Relaxed surfaces of BaBe8As2P4 (I-4m2)

Miller indices refer to the conventional cell with roughly a = 3.7 Å, c = 33.8 Å. A slab's termination, or an adsorbate's site, needn't be the most stable one. Unless it was free, the lattice is the bulk crystal's, which may come from another functional.

A (001) slab (4 As, 2 Ba, 16 Be and 8 P atoms), relaxed in r2SCAN+rVV10:
30
Lattice="5.1773 0 0 0 5.1773 0 0 0 32.7198" pbc="T T F"
Ba 0 0 8.268
As 2.589 0 9.933
As 0 2.589 9.934
Be 1.339 1.338 11.245
Be 3.839 3.839 11.245
Be 3.861 1.316 11.324
Be 1.316 3.862 11.324
P 0 0 12.535
P 2.589 2.589 12.593
Be 1.275 1.278 13.819
Be 3.903 3.9 13.819
P 2.589 0 15.094
P 0 2.589 15.101
Be 1.301 1.294 16.36
Be 3.879 1.294 16.36
Be 1.299 3.883 16.36
Be 3.876 3.883 16.36
P 0 0 17.619
P 2.589 2.589 17.626
Be 1.275 1.311 18.901
Be 3.903 3.866 18.901
P 2.589 0 20.127
P 0 2.589 20.184
Be 3.861 1.273 21.396
Be 1.316 3.904 21.396
Be 1.339 1.25 21.475
Be 3.839 3.927 21.475
As 0 0 22.786
As 2.589 2.589 22.786
Ba 0 2.589 24.452

A (001) slab (2 As, 1 Ba, 8 Be and 4 P atoms), relaxed in r2SCAN+rVV10 with the first 6 atoms held:
15
Lattice="3.6609 0 0 0 3.6609 0 0 0 30.681" pbc="T T F"
P 0 0 13.059
Be 1.83 0 14.321
Be 0 1.83 14.321
P 1.83 1.83 15.583
Be 1.83 0 16.857
P 0 0 18.122
As 0 0 7.735
Be 1.83 0 9.183
Be 0 1.83 9.256
P 1.83 1.83 10.523
Be 1.83 0 11.764
Be 0 1.83 19.336
Be 1.83 0 19.422
As 1.83 1.83 20.747
Ba 0 0 22.646

A (107) slab (8 As, 4 Ba, 32 Be and 16 P atoms), relaxed in r2SCAN+rVV10 with the first 30 atoms held:
60
Lattice="3.6609 0 0 -1.8305 21.224 0 0 0 26.2977" pbc="T T F"
Be 1.83 0.457 10.818
Be 1.83 6.744 10.988
Be 1.83 13.032 11.157
As 0 19.534 11.489
P 0 1.504 11.612
P 1.83 4.633 11.685
P 0 7.75 11.75
Ba 1.83 16.804 11.717
P 1.83 10.879 11.823
As 0 14.073 11.946
Be 1.83 20.649 12.333
Be 1.83 2.512 12.375
Be 0 5.639 12.447
Be 1.83 8.766 12.519
Be 0 11.853 12.561
Be 0 19.471 13.737
Be 1.83 4.534 13.906
Be 1.83 10.821 14.075
As 0 17.324 14.407
P 1.83 20.518 14.53
P 1.83 2.423 14.603
Ba 1.83 14.594 14.636
P 0 5.54 14.668
P 1.83 8.669 14.741
As 0 11.863 14.864
Be 1.83 0.302 15.293
Be 1.83 18.439 15.252
Be 0 3.429 15.365
Be 1.83 6.556 15.437
Be 0 9.643 15.479
Be 1.83 2.662 8.226
As 1.83 0.495 8.497
Be 1.83 8.813 8.458
P 0 3.636 8.609
Be 1.83 15.168 8.59
P 0 9.872 8.728
Ba 1.83 19.143 8.685
P 1.83 6.762 8.827
As 0 16.351 8.836
P 1.83 13.082 8.957
Be 0 1.567 9.39
Be 1.83 4.711 9.38
Be 1.83 10.947 9.485
Be 0 7.769 9.562
Be 0 14.056 9.635
Be 0 17.1 16.609
Be 1.83 2.295 16.687
Be 1.83 8.716 16.937
Ba 1.83 12.137 17.527
Be 0 19.407 17.539
P 1.83 0.277 17.589
As 0 15.068 17.624
P 1.83 18.29 17.583
P 0 3.32 17.723
Be 1.83 4.469 17.69
P 1.83 6.509 17.709
Be 0 1.232 17.933
As 0 9.602 17.923
Be 1.83 16.185 17.918
Be 0 7.441 18.054
